Relaxed structures: P4/mbm V3B2(100) on Fm-3m SnF3(110)

6 cells of V3B2(100) on 2 of SnF3(110), with [001] along [1-10]; the film is strained by +2.2% and +1.6% in the plane and −0.5% along its normal. The learned potential PET-MAD placed the film on the substrate, for up to three pairs of terminations. DFT then relaxed up to 6 Å on each side of the interface, with the rest of the substrate held and the rest of the film rigid, and the same atoms of each slab alone.

The interface (48 B, 72 F, 24 Sn and 72 V atoms), relaxed in r2SCAN+rVV10:
216
Lattice="6.1395 0 0 0 17.3652 0 0 0 43.2" pbc="T T F"
F 1.594 0.111 7.379
F 4.541 0.104 7.362
F 1.594 8.794 7.379
F 4.541 8.787 7.362
Sn 3.069 4.087 8.278
Sn 3.069 12.769 8.278
F 3.069 6.513 8.404
F 3.069 15.196 8.404
Sn 3.074 8.507 8.543
Sn 3.074 17.189 8.543
F 3.085 1.728 9.171
F 3.085 10.411 9.171
F 4.718 4.35 9.463
F 4.718 13.032 9.463
F 1.82 4.379 9.877
F 1.82 13.062 9.877
F 1.608 8.11 10.031
F 4.55 8.113 10.022
F 1.608 16.792 10.031
F 4.55 16.796 10.022
F 0.009 1.575 10.737
F 0.009 10.258 10.737
Sn 0.026 4.064 11.227
Sn 0.026 12.747 11.227
Sn 0.003 8.391 11.263
Sn 0.003 17.074 11.263
F 6.138 6.446 11.49
F 6.138 15.129 11.49
F 1.402 0 12.647
F 4.737 0 12.647
F 1.402 8.683 12.647
F 4.737 8.683 12.647
F 1.667 4.341 12.912
F 4.472 4.341 12.912
F 1.667 13.024 12.912
F 4.472 13.024 12.912
Sn 3.07 0 14.314
F 3.07 2.358 14.314
Sn 3.07 4.341 14.314
F 3.07 6.324 14.314
Sn 3.07 8.683 14.314
F 3.07 11.041 14.314
Sn 3.07 13.024 14.314
F 3.07 15.007 14.314
F 1.667 4.341 15.717
F 4.472 4.341 15.717
F 1.667 13.024 15.717
F 4.472 13.024 15.717
F 1.402 0 15.982
F 4.737 0 15.982
F 1.402 8.683 15.982
F 4.737 8.683 15.982
Sn 0 0 17.384
F 0 1.983 17.384
Sn 0 4.341 17.384
F 0 6.699 17.384
Sn 0 8.683 17.384
F 0 10.666 17.384
Sn 0 13.024 17.384
F 0 15.382 17.384
F 1.402 0 18.786
F 4.737 0 18.786
F 3.026 6.721 18.763
F 1.402 8.683 18.786
F 4.737 8.683 18.786
F 1.667 4.341 19.052
F 4.472 4.341 19.052
F 1.667 13.024 19.052
F 4.472 13.024 19.052
Sn 3.068 5.255 20.055
F 3.326 15.136 20.31
Sn 3.094 8.637 20.37
Sn 3.082 13.081 20.439
F 3.059 11.098 20.476
Sn 3.536 17.274 20.611
F 4.478 6.444 20.867
F 1.76 6.421 21.045
F 5.449 0.069 21.407
F 3.129 3.952 21.465
F 4.487 13.158 21.803
F 1.71 13.308 21.798
Sn 6.088 5.304 22.114
F 3.563 8.184 22.736
F 6.072 7.195 22.906
Sn 5.998 1.243 23.434
Sn 6.094 12.786 23.524
F 1.385 17.207 23.584
F 4.504 5.288 23.655
F 1.311 10.996 23.712
F 4.607 11.146 23.691
F 4.358 17.334 23.676
F 1.412 4.887 23.776
Sn 4.57 7.961 24.492
F 2.933 15.451 24.686
F 5.955 15.461 24.683
F 4.424 3.249 25.066
V 1.411 5.15 25.605
V 4.48 5.196 25.584
V 1.434 10.908 25.588
V 4.471 10.921 25.583
V 1.435 16.697 25.559
V 4.422 16.709 25.586
B 6.001 0.855 26.007
B 2.97 6.71 25.993
B 6.02 6.687 26.026
B 6.027 12.408 26.033
B 2.929 0.806 26.092
B 2.943 12.385 26.077
V 2.929 3.185 26.438
V 6.008 3.173 26.423
V 2.867 8.952 26.484
V 6.093 8.959 26.487
V 2.935 14.655 26.471
V 6.005 14.703 26.508
B 2.953 5.385 27.173
B 6.004 5.365 27.182
B 2.951 11.117 27.229
B 6.018 11.134 27.203
B 2.929 16.872 27.22
B 6.015 16.93 27.168
V 4.473 1.221 27.547
V 1.399 1.282 27.505
V 4.484 7.045 27.623
V 1.416 7.092 27.557
V 1.41 12.86 27.563
V 4.483 12.862 27.561
V 4.475 4.149 28.319
V 1.409 4.156 28.32
V 4.484 9.935 28.345
V 1.398 15.709 28.338
V 4.484 15.713 28.335
V 1.414 9.945 28.358
B 2.934 2.519 28.69
B 6.015 2.517 28.685
B 2.95 8.307 28.725
B 6.016 8.307 28.725
B 2.945 14.085 28.719
B 6.013 14.078 28.722
V 2.939 0.248 29.367
V 6.012 0.246 29.357
V 2.946 6.042 29.367
V 6.016 6.041 29.366
V 2.95 11.826 29.382
V 6.012 11.823 29.376
B 2.943 3.789 29.964
B 6.012 3.787 29.964
B 2.95 9.578 29.985
B 6.013 9.578 29.985
B 2.943 15.362 29.976
B 6.013 15.364 29.98
V 1.407 2.122 30.343
V 4.477 2.121 30.339
V 1.412 7.914 30.364
V 4.481 7.912 30.368
V 1.408 13.698 30.364
V 4.48 13.698 30.365
V 1.409 5.019 31.176
V 4.479 5.019 31.176
V 1.409 10.808 31.176
V 4.479 10.808 31.176
V 1.409 16.596 31.176
V 4.479 16.596 31.176
B 2.944 0.89 31.556
B 6.013 0.89 31.556
B 2.944 6.679 31.556
B 6.013 6.679 31.556
B 2.944 12.467 31.556
B 6.013 12.467 31.556
V 2.944 3.14 32.159
V 6.014 3.14 32.159
V 2.944 8.929 32.159
V 6.014 8.929 32.159
V 2.944 14.717 32.159
V 6.014 14.717 32.159
B 2.943 5.397 32.833
B 6.013 5.397 32.833
B 2.943 11.186 32.833
B 6.013 11.186 32.833
B 2.943 16.974 32.833
B 6.013 16.974 32.833
V 1.409 1.248 33.2
V 4.479 1.248 33.2
V 1.409 7.036 33.2
V 4.479 7.036 33.2
V 1.409 12.824 33.2
V 4.479 12.824 33.2
V 1.408 4.162 33.969
V 4.478 4.162 33.969
V 1.408 9.951 33.969
V 4.478 9.951 33.969
V 1.408 15.739 33.969
V 4.478 15.739 33.969
B 2.944 2.432 34.328
B 6.014 2.432 34.328
B 2.944 8.22 34.328
B 6.014 8.22 34.328
B 2.944 14.009 34.328
B 6.014 14.009 34.328
V 2.945 0.225 35.116
V 6.014 0.225 35.116
V 2.945 6.013 35.116
V 6.014 6.013 35.116
V 2.945 11.802 35.116
V 6.014 11.802 35.116
B 2.944 3.701 35.49
B 6.013 3.701 35.49
B 2.944 9.489 35.49
B 6.013 9.489 35.49
B 2.944 15.277 35.49
B 6.013 15.277 35.49
V 1.408 2.257 35.851
V 4.478 2.257 35.851
V 1.408 8.046 35.851
V 4.478 8.046 35.851
V 1.408 13.834 35.851
V 4.478 13.834 35.851

The strained slab of P4/mbm V3B2(100) alone (48 B and 72 V atoms), relaxed in r2SCAN+rVV10:
120
Lattice="6.1395 0 0 0 17.3652 0 0 0 24" pbc="T T F"
V 1.42 5.122 6.908
V 4.489 5.122 6.908
V 1.42 10.91 6.908
V 4.489 10.91 6.908
V 1.42 16.698 6.908
V 4.489 16.698 6.908
B 2.955 0.785 7.265
B 6.024 0.785 7.265
B 2.955 6.574 7.265
B 6.024 6.574 7.265
B 2.955 12.362 7.265
B 6.024 12.362 7.265
V 2.955 3.132 7.656
V 6.024 3.132 7.656
V 2.955 8.921 7.656
V 6.024 8.921 7.656
V 2.955 14.709 7.656
V 6.024 14.709 7.656
B 2.955 5.319 8.456
B 6.024 5.319 8.456
B 2.955 11.107 8.456
B 6.024 11.107 8.456
B 2.955 16.896 8.456
B 6.024 16.896 8.456
V 1.42 1.297 8.777
V 4.489 1.297 8.777
V 1.42 7.086 8.777
V 4.489 7.086 8.777
V 1.42 12.874 8.777
V 4.489 12.874 8.777
V 1.42 4.153 9.577
V 4.489 4.153 9.577
V 1.42 9.941 9.577
V 4.489 9.941 9.577
V 1.42 15.73 9.577
V 4.489 15.73 9.577
B 2.955 2.527 9.936
B 6.024 2.527 9.936
B 2.955 8.315 9.937
B 6.024 8.315 9.936
B 2.955 14.104 9.936
B 6.024 14.104 9.936
V 2.955 0.264 10.594
V 6.024 0.264 10.593
V 2.955 6.052 10.593
V 6.024 6.052 10.593
V 2.955 11.841 10.594
V 6.024 11.841 10.593
B 2.955 3.798 11.207
B 6.024 3.798 11.207
B 2.955 9.587 11.207
B 6.024 9.587 11.207
B 2.955 15.375 11.207
B 6.024 15.375 11.207
V 1.42 2.13 11.589
V 4.489 2.13 11.589
V 1.42 7.919 11.589
V 4.489 7.919 11.589
V 1.42 13.707 11.589
V 4.489 13.707 11.589
V 1.42 5.029 12.407
V 4.49 5.029 12.407
V 1.42 10.818 12.407
V 4.49 10.818 12.407
V 1.42 16.606 12.407
V 4.49 16.606 12.407
B 2.954 0.9 12.787
B 6.024 0.9 12.787
B 2.954 6.689 12.787
B 6.024 6.689 12.787
B 2.954 12.477 12.787
B 6.024 12.477 12.787
V 2.955 3.15 13.39
V 6.025 3.15 13.39
V 2.955 8.938 13.39
V 6.025 8.938 13.39
V 2.955 14.727 13.39
V 6.025 14.727 13.39
B 2.954 5.407 14.064
B 6.024 5.407 14.064
B 2.954 11.195 14.064
B 6.024 11.195 14.064
B 2.954 16.984 14.064
B 6.024 16.984 14.064
V 1.419 1.257 14.431
V 4.489 1.257 14.431
V 1.419 7.045 14.431
V 4.489 7.045 14.431
V 1.419 12.834 14.431
V 4.489 12.834 14.431
V 1.419 4.172 15.2
V 4.488 4.172 15.2
V 1.419 9.96 15.2
V 4.488 9.96 15.2
V 1.419 15.749 15.2
V 4.488 15.749 15.2
B 2.955 2.442 15.559
B 6.024 2.442 15.559
B 2.955 8.23 15.559
B 6.024 8.23 15.559
B 2.955 14.018 15.559
B 6.024 14.018 15.559
V 2.955 0.235 16.347
V 6.025 0.235 16.347
V 2.955 6.023 16.347
V 6.025 6.023 16.347
V 2.955 11.812 16.347
V 6.025 11.812 16.347
B 2.954 3.71 16.721
B 6.024 3.71 16.721
B 2.954 9.499 16.721
B 6.024 9.499 16.721
B 2.954 15.287 16.721
B 6.024 15.287 16.721
V 1.419 2.267 17.082
V 4.488 2.267 17.082
V 1.419 8.055 17.082
V 4.488 8.055 17.082
V 1.419 13.844 17.082
V 4.488 13.844 17.082

The interface (48 B, 72 F, 24 Sn and 72 V atoms), relaxed in r2SCAN+rVV10:
216
Lattice="6.1395 0 0 0 17.3652 0 0 0 43.2" pbc="T T F"
F 4.541 0.104 7.542
F 4.541 8.787 7.542
F 1.594 0.111 7.559
F 1.594 8.794 7.559
Sn 3.069 4.087 8.458
Sn 3.069 12.769 8.458
F 3.069 6.513 8.584
F 3.069 15.196 8.584
Sn 3.074 8.507 8.723
Sn 3.074 17.189 8.723
F 3.085 1.728 9.351
F 3.085 10.411 9.351
F 4.718 4.35 9.643
F 4.718 13.032 9.643
F 1.82 4.379 10.057
F 1.82 13.062 10.057
F 1.608 8.11 10.211
F 4.55 8.113 10.202
F 1.608 16.792 10.211
F 4.55 16.796 10.202
F 0.009 1.575 10.917
F 0.009 10.258 10.917
Sn 0.026 4.064 11.407
Sn 0.003 8.391 11.443
Sn 0.026 12.747 11.407
Sn 0.003 17.074 11.443
F 6.138 6.446 11.67
F 6.138 15.129 11.67
F 1.402 0 12.827
F 4.737 0 12.827
F 1.402 8.683 12.827
F 4.737 8.683 12.827
F 1.667 4.341 13.092
F 4.472 4.341 13.092
F 1.667 13.024 13.092
F 4.472 13.024 13.092
Sn 3.07 0 14.494
F 3.07 2.358 14.494
Sn 3.07 4.341 14.494
F 3.07 6.324 14.494
Sn 3.07 8.683 14.494
F 3.07 11.041 14.494
Sn 3.07 13.024 14.494
F 3.07 15.007 14.494
F 1.667 4.341 15.897
F 4.472 4.341 15.897
F 1.667 13.024 15.897
F 4.472 13.024 15.897
F 1.402 0 16.162
F 4.737 0 16.162
F 1.402 8.683 16.162
F 4.737 8.683 16.162
Sn 0 0 17.564
F 0 1.983 17.564
Sn 0 4.341 17.564
F 0 6.699 17.564
Sn 0 8.683 17.564
F 0 10.666 17.564
Sn 0 13.024 17.564
F 0 15.382 17.564
F 1.402 0 18.966
F 4.737 0 18.966
F 1.402 8.683 18.966
F 4.737 8.683 18.966
F 1.667 4.341 19.232
F 4.472 4.341 19.232
F 1.667 13.024 19.232
F 4.472 13.024 19.232
F 3.075 15.314 19.905
F 3.298 6.587 20.449
Sn 3.025 17.361 20.52
Sn 3.089 4.656 20.606
Sn 3.093 13.383 20.597
Sn 3.028 9.056 20.735
F 3.05 11.442 21.031
F 2.531 2.863 21.267
F 5.662 1.503 21.564
F 1.151 16.548 21.588
F 4.662 13.8 21.735
F 4.619 4.46 21.909
F 1.585 5.137 21.859
F 4.511 16.373 21.946
F 1.87 13.957 21.971
F 1.293 9.008 22.315
F 4.612 8.614 22.371
Sn 0.45 3.32 22.609
Sn 5.994 17.281 22.916
F 4.579 11.983 23.405
F 0.927 12.058 23.398
F 0.318 6.809 23.528
F 2.831 0.272 23.748
Sn 6.046 8.861 23.822
Sn 5.797 13.819 23.866
F 5.742 4.646 24.414
F 2.747 4.791 24.363
F 2.79 10.415 24.427
V 1.168 6.012 25.149
V 1.486 0.01 25.193
V 4.098 0.041 25.217
V 4.272 5.918 25.214
V 1.327 11.613 25.185
V 4.266 11.57 25.197
B 4.399 7.895 25.929
B 1.269 13.67 25.941
B 4.329 13.67 25.926
B 1.235 2.146 25.966
B 4.341 2.149 25.996
B 1.228 7.913 26.002
V 2.783 3.74 26.203
V 5.869 15.478 26.218
V 5.857 3.75 26.266
V 2.809 9.557 26.277
V 5.873 9.658 26.296
V 2.799 15.436 26.277
V 2.798 0.956 27.021
V 5.866 0.959 27.025
V 2.804 6.731 27.032
V 2.803 12.493 27.009
V 5.872 12.482 27.011
V 5.867 6.694 27.066
B 1.268 5.06 27.317
B 4.315 5.055 27.329
B 1.284 10.848 27.375
B 4.326 10.844 27.38
B 1.259 16.666 27.364
B 4.337 16.666 27.367
V 1.257 2.851 28.046
V 1.259 8.64 28.043
V 4.347 8.635 28.025
V 1.251 14.437 27.987
V 4.35 14.434 27.983
V 4.334 2.852 28.054
B 1.256 0.578 28.667
B 4.341 0.579 28.669
B 1.268 6.352 28.667
B 4.329 6.354 28.67
B 1.263 12.154 28.662
B 4.34 12.154 28.662
V 2.797 4.701 29.043
V 5.868 4.703 29.047
V 2.799 16.289 29.043
V 5.869 16.291 29.038
V 2.802 10.487 29.068
V 5.871 10.496 29.056
V 2.798 1.808 29.846
V 5.87 1.804 29.848
V 2.802 7.588 29.849
V 5.871 7.59 29.845
V 2.8 13.383 29.835
V 5.87 13.385 29.83
B 1.263 3.475 30.23
B 4.334 3.476 30.232
B 1.264 9.258 30.23
B 4.337 9.256 30.224
B 1.267 15.046 30.211
B 4.332 15.046 30.21
V 1.266 5.716 30.859
V 4.335 5.716 30.859
V 1.266 11.505 30.859
V 4.335 11.505 30.859
V 1.266 17.293 30.859
V 4.335 17.293 30.859
B 1.265 2.177 31.47
B 4.335 2.177 31.47
B 1.265 7.965 31.47
B 4.335 7.965 31.47
B 1.265 13.754 31.47
B 4.335 13.754 31.47
V 2.799 3.863 31.862
V 5.869 3.863 31.862
V 2.799 9.651 31.862
V 5.869 9.651 31.862
V 2.799 15.44 31.862
V 5.869 15.44 31.862
V 2.8 0.936 32.646
V 5.87 0.936 32.646
V 2.8 6.724 32.646
V 5.87 6.724 32.646
V 2.8 12.513 32.646
V 5.87 12.513 32.646
B 1.265 5.075 33.1
B 4.334 5.075 33.1
B 1.265 10.864 33.1
B 4.334 10.864 33.1
B 1.265 16.652 33.1
B 4.334 16.652 33.1
V 1.264 2.825 33.624
V 4.334 2.825 33.624
V 1.264 8.613 33.624
V 4.334 8.613 33.624
V 1.264 14.402 33.624
V 4.334 14.402 33.624
B 1.266 0.626 34.321
B 4.335 0.626 34.321
B 1.266 6.414 34.321
B 4.335 6.414 34.321
B 1.266 12.202 34.321
B 4.335 12.202 34.321
V 2.799 4.726 34.731
V 5.869 4.726 34.731
V 2.799 10.515 34.731
V 5.869 10.515 34.731
V 2.799 16.303 34.731
V 5.869 16.303 34.731
V 2.8 1.946 35.408
V 5.87 1.946 35.408
V 2.8 7.735 35.408
V 5.87 7.735 35.408
V 2.8 13.523 35.408
V 5.87 13.523 35.408
B 1.266 3.423 35.629
B 4.335 3.423 35.629
B 1.266 9.212 35.629
B 4.335 9.212 35.629
B 1.266 15 35.629
B 4.335 15 35.629

The strained slab of P4/mbm V3B2(100) alone (48 B and 72 V atoms), relaxed in r2SCAN+rVV10:
120
Lattice="6.1395 0 0 0 17.3652 0 0 0 24" pbc="T T F"
V 1.278 0.068 6.827
V 4.346 0.067 6.827
V 1.283 5.856 6.827
V 4.341 5.856 6.827
V 1.282 11.647 6.827
V 4.341 11.643 6.827
B 1.277 2.187 7.491
B 4.347 2.186 7.491
B 1.276 7.975 7.491
B 4.348 7.975 7.491
B 1.276 13.764 7.491
B 4.348 13.763 7.49
V 2.812 3.842 7.785
V 5.881 3.842 7.786
V 2.812 9.63 7.785
V 5.881 9.631 7.786
V 2.812 15.419 7.785
V 5.881 15.42 7.786
V 2.812 0.939 8.528
V 5.881 0.939 8.528
V 2.812 6.727 8.528
V 5.881 6.727 8.528
V 2.812 12.515 8.528
V 5.881 12.515 8.528
B 1.277 5.087 8.92
B 4.347 5.087 8.919
B 1.277 10.875 8.919
B 4.346 10.875 8.92
B 1.277 16.663 8.919
B 4.347 16.663 8.92
V 1.276 2.877 9.569
V 4.347 2.877 9.569
V 1.276 8.665 9.569
V 4.347 8.665 9.569
V 1.277 14.454 9.569
V 4.347 14.454 9.569
B 1.277 0.596 10.206
B 4.347 0.596 10.206
B 1.277 6.385 10.206
B 4.347 6.385 10.206
B 1.277 12.173 10.206
B 4.347 12.173 10.206
V 2.812 4.73 10.59
V 5.881 4.731 10.589
V 2.812 10.519 10.59
V 5.881 10.519 10.589
V 2.812 16.307 10.59
V 5.881 16.307 10.59
V 2.812 1.822 11.373
V 5.881 1.822 11.373
V 2.812 7.61 11.374
V 5.881 7.61 11.373
V 2.812 13.399 11.373
V 5.881 13.399 11.373
B 1.277 3.489 11.763
B 4.346 3.489 11.763
B 1.277 9.278 11.763
B 4.346 9.278 11.763
B 1.277 15.066 11.763
B 4.346 15.066 11.763
V 1.278 5.735 12.399
V 4.347 5.735 12.399
V 1.278 11.523 12.399
V 4.347 11.523 12.399
V 1.278 17.312 12.399
V 4.347 17.312 12.399
B 1.277 2.196 13.01
B 4.346 2.196 13.01
B 1.277 7.984 13.01
B 4.346 7.984 13.01
B 1.277 13.772 13.01
B 4.346 13.772 13.01
V 2.811 3.881 13.402
V 5.881 3.881 13.402
V 2.811 9.67 13.402
V 5.881 9.67 13.402
V 2.811 15.458 13.402
V 5.881 15.458 13.402
V 2.812 0.955 14.186
V 5.882 0.955 14.186
V 2.812 6.743 14.186
V 5.882 6.743 14.186
V 2.812 12.531 14.186
V 5.882 12.531 14.186
B 1.276 5.094 14.641
B 4.346 5.094 14.641
B 1.276 10.883 14.641
B 4.346 10.883 14.641
B 1.276 16.671 14.641
B 4.346 16.671 14.641
V 1.276 2.844 15.164
V 4.346 2.844 15.164
V 1.276 8.632 15.164
V 4.346 8.632 15.164
V 1.276 14.421 15.164
V 4.346 14.421 15.164
B 1.277 0.644 15.861
B 4.347 0.644 15.861
B 1.277 6.433 15.861
B 4.347 6.433 15.861
B 1.277 12.221 15.861
B 4.347 12.221 15.861
V 2.811 4.745 16.271
V 5.881 4.745 16.271
V 2.811 10.533 16.271
V 5.881 10.533 16.271
V 2.811 16.322 16.271
V 5.881 16.322 16.271
V 2.812 1.965 16.949
V 5.882 1.965 16.949
V 2.812 7.753 16.949
V 5.882 7.753 16.949
V 2.812 13.542 16.949
V 5.882 13.542 16.949
B 1.277 3.442 17.169
B 4.347 3.442 17.169
B 1.277 9.23 17.169
B 4.347 9.23 17.169
B 1.277 15.019 17.169
B 4.347 15.019 17.169

The interface (48 B, 72 F, 24 Sn and 72 V atoms), relaxed in r2SCAN+rVV10:
216
Lattice="6.1395 0 0 0 17.3652 0 0 0 43.2" pbc="T T F"
F 1.594 0.111 7.33
F 4.541 0.104 7.313
F 1.594 8.794 7.33
F 4.541 8.787 7.313
Sn 3.069 4.087 8.229
Sn 3.069 12.769 8.229
F 3.069 6.513 8.355
F 3.069 15.196 8.355
Sn 3.074 8.507 8.494
Sn 3.074 17.189 8.494
F 3.085 1.728 9.122
F 3.085 10.411 9.122
F 4.718 4.35 9.415
F 4.718 13.032 9.415
F 1.82 4.379 9.828
F 1.82 13.062 9.828
F 1.608 8.11 9.982
F 4.55 8.113 9.973
F 1.608 16.792 9.982
F 4.55 16.796 9.973
F 0.009 1.575 10.688
F 0.009 10.258 10.688
Sn 0.026 4.064 11.178
Sn 0.003 8.391 11.214
Sn 0.026 12.747 11.178
Sn 0.003 17.074 11.214
F 6.138 6.446 11.441
F 6.138 15.129 11.441
F 1.402 0 12.598
F 4.737 0 12.598
F 1.402 8.683 12.598
F 4.737 8.683 12.598
F 1.667 4.341 12.863
F 4.472 4.341 12.863
F 1.667 13.024 12.863
F 4.472 13.024 12.863
Sn 3.07 0 14.265
F 3.07 2.358 14.265
Sn 3.07 4.341 14.265
F 3.07 6.324 14.265
Sn 3.07 8.683 14.265
F 3.07 11.041 14.265
Sn 3.07 13.024 14.265
F 3.07 15.007 14.265
F 1.667 4.341 15.668
F 4.472 4.341 15.668
F 1.667 13.024 15.668
F 4.472 13.024 15.668
F 1.402 0 15.933
F 4.737 0 15.933
F 1.402 8.683 15.933
F 4.737 8.683 15.933
Sn 0 0 17.335
F 0 1.983 17.335
Sn 0 4.341 17.335
F 0 6.699 17.335
Sn 0 8.683 17.335
F 0 10.666 17.335
Sn 0 13.024 17.335
F 0 15.382 17.335
F 1.402 0 18.737
F 4.737 0 18.737
F 1.402 8.683 18.737
F 4.737 8.683 18.737
F 1.667 4.341 19.003
F 4.472 4.341 19.003
F 1.667 13.024 19.003
F 4.472 13.024 19.003
F 3.107 2.049 19.585
F 3.168 10.839 20.128
Sn 3.089 3.884 20.298
Sn 3.091 12.851 20.375
Sn 3.042 17.2 20.378
F 3.073 14.84 20.517
Sn 3.194 8.706 20.56
F 3.06 5.615 21.155
F 4.49 3.23 21.577
F 1.799 3.195 21.654
F 1.702 12.56 21.727
F 4.824 17.091 21.704
F 4.467 12.753 21.77
F 4.833 9.203 22.001
F 1.741 9.292 22.192
F 1.149 16.397 22.469
F 0.114 1.773 22.707
Sn 0.087 3.903 22.83
Sn 0.214 8.126 23.08
Sn 0.187 13.275 23.352
Sn 5.841 17.299 23.474
F 3.328 3.805 24.146
F 0.229 10.597 24.102
F 1.784 0.546 24.528
F 1.944 12.272 24.541
F 1.834 6.295 24.56
F 4.851 6.304 24.568
F 4.694 12.276 24.57
B 3.356 3.115 25.399
B 0.262 3.169 25.425
B 0.309 14.707 25.45
B 0.288 8.76 25.544
B 3.349 9.013 25.452
B 3.355 14.777 25.478
V 1.788 10.518 25.574
V 4.906 10.513 25.588
V 1.768 4.747 25.724
V 4.936 4.766 25.739
V 1.858 16.28 25.677
V 4.898 16.185 25.758
V 1.801 1.724 26.348
V 1.837 7.499 26.31
V 4.87 7.503 26.321
V 1.819 13.338 26.344
V 4.92 1.792 26.414
V 4.884 13.338 26.359
B 0.268 0.111 26.881
B 3.391 0.106 26.875
B 0.286 5.89 26.92
B 3.355 5.894 26.936
B 0.283 11.696 26.884
B 3.351 11.653 26.886
V 0.29 3.698 27.503
V 3.354 3.695 27.452
V 0.282 9.509 27.463
V 3.352 9.48 27.498
V 0.298 15.275 27.506
V 3.35 15.265 27.526
B 0.291 1.448 28.04
B 3.359 1.448 28.028
B 0.286 7.244 28.033
B 3.355 7.242 28.044
B 0.287 13.032 28.028
B 3.355 13.015 28.017
V 1.823 5.571 28.496
V 4.89 5.575 28.501
V 1.82 11.353 28.466
V 4.89 11.355 28.469
V 1.83 17.153 28.484
V 4.893 17.152 28.502
V 1.823 2.645 29.248
V 1.824 8.429 29.241
V 4.89 8.429 29.243
V 4.895 2.648 29.256
V 1.823 14.215 29.256
V 4.894 14.212 29.258
B 0.288 4.33 29.676
B 3.359 4.322 29.66
B 0.287 10.11 29.66
B 3.357 10.115 29.664
B 0.292 15.906 29.675
B 3.358 15.908 29.678
V 0.291 0.806 30.283
V 3.358 0.804 30.283
V 0.288 6.591 30.285
V 3.358 6.588 30.288
V 0.288 12.373 30.278
V 3.358 12.376 30.275
B 0.288 3.036 30.913
B 3.358 3.036 30.913
B 0.288 8.825 30.913
B 3.358 8.825 30.913
B 0.288 14.613 30.913
B 3.358 14.613 30.913
V 1.823 4.707 31.292
V 4.893 4.707 31.292
V 1.823 10.495 31.292
V 4.893 10.495 31.292
V 1.823 16.284 31.292
V 4.893 16.284 31.292
V 1.824 1.808 32.088
V 4.894 1.808 32.088
V 1.824 7.597 32.088
V 4.894 7.597 32.088
V 1.824 13.385 32.088
V 4.894 13.385 32.088
B 0.289 0.155 32.48
B 3.359 0.155 32.48
B 0.289 5.943 32.48
B 3.359 5.943 32.48
B 0.289 11.731 32.48
B 3.359 11.731 32.48
V 0.289 3.674 33.099
V 3.359 3.674 33.099
V 0.289 9.462 33.099
V 3.359 9.462 33.099
V 0.289 15.251 33.099
V 3.359 15.251 33.099
B 0.288 1.469 33.777
B 3.358 1.469 33.777
B 0.288 7.258 33.777
B 3.358 7.258 33.777
B 0.288 13.046 33.777
B 3.358 13.046 33.777
V 1.825 5.609 34.145
V 4.895 5.609 34.145
V 1.825 11.398 34.145
V 4.895 11.398 34.145
V 1.825 17.186 34.145
V 4.895 17.186 34.145
V 1.826 2.713 34.876
V 4.896 2.713 34.876
V 1.826 8.501 34.876
V 4.896 8.501 34.876
V 1.826 14.289 34.876
V 4.896 14.289 34.876
B 0.289 4.33 35.174
B 3.359 4.33 35.174
B 0.289 10.118 35.174
B 3.359 10.118 35.174
B 0.289 15.906 35.174
B 3.359 15.906 35.174
V 0.289 0.597 35.847
V 3.359 0.597 35.847
V 0.289 6.386 35.847
V 3.359 6.386 35.847
V 0.289 12.174 35.847
V 3.359 12.174 35.847

The strained slab of P4/mbm V3B2(100) alone (48 B and 72 V atoms), relaxed in r2SCAN+rVV10:
120
Lattice="6.1395 0 0 0 17.3652 0 0 0 24" pbc="T T F"
B 0.333 3.075 6.799
B 3.403 3.075 6.799
B 0.333 8.864 6.799
B 3.403 8.864 6.799
B 0.333 14.652 6.799
B 3.403 14.652 6.799
V 1.868 4.563 7.058
V 4.938 4.563 7.058
V 1.868 10.351 7.058
V 4.938 10.351 7.058
V 1.868 16.14 7.058
V 4.938 16.14 7.058
V 1.868 1.798 7.725
V 4.938 1.798 7.725
V 1.868 7.587 7.725
V 4.938 7.587 7.725
V 1.868 13.375 7.725
V 4.938 13.375 7.725
B 0.333 0.108 8.131
B 3.403 0.108 8.131
B 0.333 5.896 8.131
B 3.403 5.896 8.131
B 0.333 11.684 8.131
B 3.403 11.684 8.131
V 0.333 3.701 8.826
V 3.403 3.701 8.826
V 0.333 9.489 8.826
V 3.403 9.489 8.826
V 0.333 15.277 8.826
V 3.403 15.277 8.826
B 0.333 1.432 9.351
B 3.403 1.432 9.351
B 0.333 7.221 9.351
B 3.403 7.221 9.351
B 0.333 13.009 9.351
B 3.403 13.009 9.351
V 1.868 5.578 9.807
V 4.938 5.578 9.807
V 1.868 11.366 9.807
V 4.938 11.366 9.807
V 1.868 17.154 9.807
V 4.938 17.154 9.807
V 1.868 2.643 10.586
V 4.938 2.643 10.586
V 1.868 8.432 10.586
V 4.938 8.432 10.586
V 1.868 14.22 10.586
V 4.938 14.22 10.586
B 0.333 4.335 10.995
B 3.403 4.335 10.995
B 0.333 10.123 10.995
B 3.403 10.123 10.995
B 0.333 15.912 10.995
B 3.403 15.912 10.995
V 0.333 0.804 11.601
V 3.403 0.804 11.601
V 0.333 6.592 11.601
V 3.403 6.592 11.601
V 0.333 12.381 11.601
V 3.403 12.381 11.601
B 0.333 3.04 12.237
B 3.403 3.04 12.237
B 0.333 8.828 12.237
B 3.403 8.828 12.237
B 0.333 14.617 12.237
B 3.403 14.617 12.237
V 1.868 4.71 12.616
V 4.938 4.71 12.616
V 1.868 10.499 12.616
V 4.938 10.499 12.616
V 1.868 16.287 12.616
V 4.938 16.287 12.616
V 1.869 1.812 13.412
V 4.938 1.812 13.412
V 1.869 7.6 13.412
V 4.938 7.6 13.412
V 1.869 13.389 13.412
V 4.938 13.389 13.412
B 0.333 0.158 13.803
B 3.403 0.158 13.803
B 0.333 5.946 13.803
B 3.403 5.946 13.803
B 0.333 11.735 13.803
B 3.403 11.735 13.803
V 0.334 3.677 14.423
V 3.404 3.677 14.423
V 0.334 9.466 14.423
V 3.404 9.466 14.423
V 0.334 15.254 14.423
V 3.404 15.254 14.423
B 0.333 1.473 15.101
B 3.403 1.473 15.101
B 0.333 7.261 15.101
B 3.403 7.261 15.101
B 0.333 13.049 15.101
B 3.403 13.049 15.101
V 1.87 5.613 15.469
V 4.939 5.613 15.469
V 1.87 11.401 15.469
V 4.939 11.401 15.469
V 1.87 17.19 15.469
V 4.939 17.19 15.469
V 1.871 2.716 16.2
V 4.94 2.716 16.2
V 1.871 8.504 16.2
V 4.94 8.504 16.2
V 1.871 14.293 16.2
V 4.94 14.293 16.2
B 0.334 4.333 16.498
B 3.404 4.333 16.498
B 0.334 10.121 16.498
B 3.404 10.121 16.498
B 0.334 15.91 16.498
B 3.404 15.91 16.498
V 0.333 0.601 17.17
V 3.403 0.601 17.17
V 0.333 6.389 17.17
V 3.403 6.389 17.17
V 0.333 12.178 17.17
V 3.403 12.178 17.17
